Relaxed structures: R-3m Sb(0001) on Fm-3m Au(111)

3 cells of Sb(0001) on 7 of Au(111), with [1-100] along [2-31]; the film is strained by +2.6% and +2.6% in the plane and −3.5% along its normal. The learned potential PET-MAD placed the film on the substrate, for up to three pairs of terminations. DFT then relaxed up to 6 Å on each side of the interface, with the rest of the substrate held and the rest of the film rigid, and the same atoms of each slab alone.

The interface (Au35Sb24), relaxed in r2SCAN+rVV10:
59
Lattice="-1.4537 7.5535 0 -5.8147 -5.0357 0 0 0 38.4" pbc="T T F"
Au -5.813 -3.36 6.991
Au -4.359 -0.842 6.991
Au -1.452 -0.842 6.991
Au -5.813 1.676 6.991
Au -2.906 1.676 6.991
Au -4.359 4.194 6.991
Au -1.452 4.194 6.991
Au -4.361 -2.522 9.419
Au -5.814 -0.004 9.419
Au -2.907 -0.004 9.419
Au -4.361 2.514 9.419
Au -1.454 2.514 9.419
Au -2.907 5.032 9.419
Au -1.453 7.55 9.419
Au -5.815 -1.679 11.79
Au -2.907 -1.679 11.79
Au -4.361 0.839 11.79
Au -1.454 0.839 11.79
Au -5.815 3.357 11.79
Au -2.907 3.357 11.79
Au -1.454 5.875 11.79
Au -4.356 -0.837 14.141
Au -1.439 -0.838 14.141
Au -5.808 1.678 14.119
Au -4.357 4.187 14.142
Au -5.798 -3.352 14.164
Au -2.899 1.669 14.163
Au -1.451 4.204 14.164
Au -5.773 -0.031 16.542
Au -2.894 0.004 16.548
Au -4.344 2.534 16.535
Au -1.441 2.506 16.524
Au -2.876 5.022 16.547
Au -1.461 7.526 16.542
Au -4.362 -2.54 16.551
Sb -2.883 -1.709 18.898
Sb -5.793 1.65 18.9
Sb -1.433 2.489 19.172
Sb -4.787 -3.401 20.494
Sb -3.398 0.785 20.496
Sb -1.909 5.045 20.5
Sb -5.327 -0.877 22.631
Sb -0.951 -0.022 22.634
Sb -3.847 3.313 22.637
Sb -2.886 -1.713 24.111
Sb -5.793 1.644 24.111
Sb -1.433 2.484 24.111
Sb -4.826 -3.392 26.289
Sb -3.372 0.805 26.289
Sb -1.919 5.001 26.289
Sb -5.311 -0.874 27.733
Sb -0.95 -0.034 27.733
Sb -3.857 3.323 27.733
Sb -2.887 -1.711 30.008
Sb -5.795 1.646 30.008
Sb -1.433 2.485 30.008
Sb -4.826 -3.391 31.456
Sb -3.372 0.805 31.456
Sb -1.919 5.002 31.456

The strained slab of R-3m Sb(0001) alone (Sb24), relaxed in r2SCAN+rVV10:
24
Lattice="-1.4537 7.5535 0 -5.8147 -5.0357 0 0 0 25.6" pbc="T T F"
Sb -2.888 -1.713 6.524
Sb -5.795 1.644 6.524
Sb -1.434 2.483 6.524
Sb -4.825 -3.392 8.004
Sb -3.371 0.805 8.004
Sb -1.917 5.001 8.004
Sb -5.312 -0.876 10.259
Sb -0.951 -0.037 10.259
Sb -3.858 3.32 10.259
Sb -2.886 -1.716 11.71
Sb -5.793 1.641 11.71
Sb -1.432 2.48 11.71
Sb -4.826 -3.395 13.888
Sb -3.372 0.801 13.888
Sb -1.919 4.998 13.888
Sb -5.311 -0.877 15.332
Sb -0.95 -0.037 15.332
Sb -3.857 3.32 15.332
Sb -2.887 -1.714 17.607
Sb -5.795 1.643 17.607
Sb -1.433 2.482 17.607
Sb -4.826 -3.394 19.055
Sb -3.372 0.802 19.055
Sb -1.919 4.998 19.055
